Relaxed structures: Im-3m Na(110) on I4/mcm Co2B(110)

6 cells of Na(110) on 5 of Co2B(110), with [1-11] along [1-13]; the film is strained by +2.1% and −2.8% in the plane and +1.1% along its normal. The learned potential PET-MAD placed the film on the substrate, for up to three pairs of terminations. DFT then relaxed up to 6 Å on each side of the interface, with the rest of the substrate held and the rest of the film rigid, and the same atoms of each slab alone.

The interface (B40Co80Na24), relaxed in r2SCAN+rVV10:
144
Lattice="0.3521 7.2435 0 -10.002 3.6217 0 0 0 38.4" pbc="T T F"
Co -4.448 2.716 7.233
Co -0.377 2.716 7.233
Co -6.308 6.338 7.233
Co -2.236 6.338 7.233
Co -8.167 9.96 7.233
B -6.484 2.716 7.8
B -2.413 2.716 7.8
B -9.449 4.527 7.8
B -5.378 4.527 7.8
B -1.307 4.527 7.8
B -8.343 6.338 7.8
B -4.272 6.338 7.8
B -0.201 6.338 7.8
B -7.237 8.149 7.8
B -3.166 8.149 7.8
Co -1.483 0.905 8.367
Co -7.413 4.527 8.367
Co -3.342 4.527 8.367
Co -9.273 8.149 8.367
Co -5.202 8.149 8.367
Co -3.449 2.106 9.537
Co -5.447 3.326 9.537
Co -1.376 3.326 9.537
Co -9.38 5.728 9.537
Co -5.309 5.728 9.537
Co -1.237 5.728 9.537
Co -7.307 6.948 9.537
Co -3.235 6.948 9.537
Co -7.168 9.35 9.537
Co -9.166 10.57 9.537
Co -1.483 0.905 10.708
Co -7.413 4.527 10.708
Co -3.342 4.527 10.708
Co -9.273 8.149 10.708
Co -5.202 8.149 10.708
B -6.484 2.716 11.275
B -2.413 2.716 11.275
B -9.449 4.527 11.275
B -5.378 4.527 11.275
B -1.307 4.527 11.275
B -8.343 6.338 11.275
B -4.272 6.338 11.275
B -0.201 6.338 11.275
B -7.237 8.149 11.275
B -3.166 8.149 11.275
Co -4.448 2.716 11.841
Co -0.377 2.716 11.841
Co -6.308 6.338 11.841
Co -2.236 6.338 11.841
Co -8.167 9.96 11.841
Co -0.484 0.295 13.012
Co -2.482 1.516 13.012
Co -6.414 3.917 13.012
Co -2.343 3.917 13.012
Co -8.412 5.137 13.012
Co -4.341 5.137 13.012
Co -0.27 5.137 13.012
Co -8.274 7.539 13.012
Co -4.203 7.539 13.012
Co -6.201 8.759 13.012
Co -4.448 2.716 14.182
Co -0.377 2.716 14.182
Co -6.308 6.338 14.182
Co -2.236 6.338 14.182
Co -8.167 9.96 14.182
B -6.484 2.716 14.749
B -2.413 2.716 14.749
B -9.449 4.527 14.749
B -5.378 4.527 14.749
B -1.307 4.527 14.749
B -8.343 6.338 14.749
B -4.272 6.338 14.749
B -0.201 6.338 14.749
B -7.237 8.149 14.749
B -3.166 8.149 14.749
Co -1.484 0.904 15.308
Co -7.412 4.529 15.311
Co -3.343 4.527 15.311
Co -9.274 8.146 15.3
Co -5.202 8.151 15.31
Co -3.449 2.107 16.493
Co -5.452 3.334 16.507
Co -1.376 3.317 16.49
Co -9.377 5.726 16.501
Co -5.307 5.734 16.489
Co -1.24 5.725 16.494
Co -7.304 6.95 16.491
Co -3.237 6.951 16.494
Co -7.168 9.353 16.485
Co -9.164 10.56 16.477
Co -1.5 0.898 17.627
Co -3.343 4.527 17.637
Co -9.282 8.143 17.622
Co -5.191 8.156 17.631
Co -7.407 4.536 17.658
B -6.503 2.682 18.206
B -2.418 2.702 18.202
B -9.483 4.478 18.18
B -1.311 4.515 18.184
B -5.354 4.56 18.201
B -4.274 6.34 18.193
B -0.189 6.342 18.187
B -8.328 6.374 18.2
B -7.235 8.161 18.2
B -3.161 8.165 18.2
Co -8.165 9.946 18.825
Co -0.381 2.702 18.893
Co -2.238 6.338 18.946
Co -6.297 6.358 18.927
Co -4.459 2.731 18.959
Co -0.49 0.271 19.929
Co -6.422 3.927 19.881
Co -2.335 3.908 19.92
Co -8.433 5.096 19.85
Co -0.276 5.118 19.893
Co -8.274 7.54 19.894
Co -4.171 7.544 19.933
Co -2.514 1.528 19.972
Co -4.343 5.202 19.954
Co -6.188 8.758 19.979
Na -0.439 2.65 21.946
Na -8.116 9.897 21.929
Na -6.823 6.088 21.991
Na -1.842 6.162 22.016
Na -4.386 3.323 22.072
Na -4.4 7.655 22.722
Na -9.588 4.069 25.135
Na -9.334 7.682 25.117
Na -2.77 2.614 25.196
Na -6.044 5.136 25.263
Na -6.029 8.865 25.35
Na -2.624 6.216 25.432
Na -1.162 1.555 28.216
Na -4.437 3.969 28.216
Na -0.986 5.176 28.216
Na -7.713 6.384 28.216
Na -4.261 7.591 28.216
Na -7.537 10.005 28.216
Na -2.8 2.766 31.206
Na -9.526 3.973 31.206
Na -6.075 5.181 31.206
Na -2.623 6.388 31.206
Na -9.35 7.595 31.206
Na -5.899 8.802 31.206

The strained slab of Im-3m Na(110) alone (Na24), relaxed in r2SCAN+rVV10:
24
Lattice="0.3521 7.2435 0 -10.002 3.6217 0 0 0 22.4" pbc="T T F"
Na -7.715 6.38 6.745
Na -1.158 1.535 6.76
Na -4.43 3.953 6.76
Na -0.985 5.161 6.752
Na -4.259 7.577 6.751
Na -7.534 10.001 6.753
Na -2.793 2.757 9.699
Na -9.525 3.958 9.696
Na -6.082 5.174 9.69
Na -2.622 6.378 9.695
Na -9.345 7.581 9.694
Na -5.891 8.794 9.697
Na -1.157 1.559 12.666
Na -4.432 3.973 12.666
Na -0.981 5.181 12.666
Na -7.707 6.388 12.666
Na -4.256 7.595 12.666
Na -7.531 10.01 12.666
Na -2.794 2.77 15.655
Na -9.521 3.977 15.655
Na -6.07 5.185 15.655
Na -2.618 6.392 15.655
Na -9.345 7.599 15.655
Na -5.894 8.806 15.655

The interface (B40Co80Na24), relaxed in r2SCAN+rVV10:
144
Lattice="0.3521 7.2435 0 -10.002 3.6217 0 0 0 38.4" pbc="T T F"
Co -3.449 2.106 7.401
Co -5.447 3.326 7.401
Co -1.376 3.326 7.401
Co -9.38 5.728 7.401
Co -5.309 5.728 7.401
Co -1.237 5.728 7.401
Co -7.307 6.948 7.401
Co -3.235 6.948 7.401
Co -7.168 9.35 7.401
Co -9.166 10.57 7.401
Co -1.483 0.905 8.572
Co -7.413 4.527 8.572
Co -3.342 4.527 8.572
Co -9.273 8.149 8.572
Co -5.202 8.149 8.572
B -6.484 2.716 9.139
B -2.413 2.716 9.139
B -9.449 4.527 9.139
B -5.378 4.527 9.139
B -1.307 4.527 9.139
B -8.343 6.338 9.139
B -4.272 6.338 9.139
B -0.201 6.338 9.139
B -7.237 8.149 9.139
B -3.166 8.149 9.139
Co -4.448 2.716 9.705
Co -0.377 2.716 9.705
Co -6.308 6.338 9.705
Co -2.236 6.338 9.705
Co -8.167 9.96 9.705
Co -0.484 0.295 10.876
Co -2.482 1.516 10.876
Co -6.414 3.917 10.876
Co -2.343 3.917 10.876
Co -8.412 5.137 10.876
Co -4.341 5.137 10.876
Co -0.27 5.137 10.876
Co -8.274 7.539 10.876
Co -4.203 7.539 10.876
Co -6.201 8.759 10.876
Co -4.448 2.716 12.046
Co -0.377 2.716 12.046
Co -6.308 6.338 12.046
Co -2.236 6.338 12.046
Co -8.167 9.96 12.046
B -6.484 2.716 12.613
B -2.413 2.716 12.613
B -9.449 4.527 12.613
B -5.378 4.527 12.613
B -1.307 4.527 12.613
B -8.343 6.338 12.613
B -4.272 6.338 12.613
B -0.201 6.338 12.613
B -7.237 8.149 12.613
B -3.166 8.149 12.613
Co -1.483 0.905 13.18
Co -7.413 4.527 13.18
Co -3.342 4.527 13.18
Co -9.273 8.149 13.18
Co -5.202 8.149 13.18
Co -3.449 2.106 14.351
Co -5.447 3.326 14.351
Co -1.376 3.326 14.351
Co -9.38 5.728 14.351
Co -5.309 5.728 14.351
Co -1.237 5.728 14.351
Co -7.307 6.948 14.351
Co -3.235 6.948 14.351
Co -7.168 9.35 14.351
Co -9.166 10.57 14.351
Co -1.481 0.908 15.521
Co -7.415 4.527 15.522
Co -3.343 4.527 15.52
Co -9.272 8.149 15.522
Co -5.203 8.146 15.521
B -6.484 2.717 16.084
B -2.412 2.719 16.081
B -9.448 4.53 16.087
B -5.381 4.524 16.085
B -1.304 4.53 16.085
B -8.343 6.338 16.086
B -4.272 6.336 16.081
B -0.201 6.337 16.084
B -7.239 8.146 16.087
B -3.166 8.149 16.083
Co -4.449 2.717 16.66
Co -0.376 2.72 16.665
Co -6.309 6.334 16.665
Co -2.236 6.338 16.66
Co -8.167 9.96 16.667
Co -0.479 0.296 17.816
Co -2.49 1.527 17.811
Co -6.417 3.906 17.823
Co -2.335 3.919 17.818
Co -8.414 5.142 17.825
Co -4.35 5.135 17.818
Co -0.268 5.148 17.823
Co -8.273 7.534 17.824
Co -4.195 7.527 17.812
Co -6.206 8.758 17.817
Co -4.452 2.707 19
Co -0.368 2.73 19.015
Co -6.316 6.324 19.015
Co -2.234 6.348 19
Co -8.167 9.959 19.023
B -6.463 2.705 19.59
B -2.409 2.73 19.592
B -5.385 4.498 19.58
B -9.461 4.555 19.567
B -1.3 4.556 19.581
B -8.342 6.34 19.59
B -4.277 6.324 19.592
B -0.221 6.351 19.59
B -7.228 8.118 19.567
B -3.167 8.149 19.583
Co -1.499 0.93 19.985
Co -7.434 4.501 20.033
Co -3.342 4.527 19.997
Co -5.186 8.125 19.986
Co -9.255 8.176 20.031
Na -4.073 2.529 21.928
Na -0.769 3.161 21.948
Na -5.912 5.896 21.945
Na -2.612 6.525 21.926
Na -9.689 3.618 22.074
Na -7.001 9.054 22.074
Na -8.357 6.308 24.843
Na -1.818 1.386 24.996
Na -5.124 4.007 25.032
Na -1.63 5.014 25.036
Na -4.898 7.644 25.002
Na -8.205 9.92 25.264
Na -0.166 0.302 28.034
Na -3.442 2.716 28.034
Na 0.01 3.924 28.034
Na -6.717 5.131 28.034
Na -3.266 6.338 28.034
Na -6.541 8.753 28.034
Na -1.804 1.513 31.023
Na -5.079 3.928 31.023
Na -1.628 5.135 31.023
Na -8.354 6.342 31.023
Na -4.903 7.549 31.023
Na -8.178 9.964 31.023
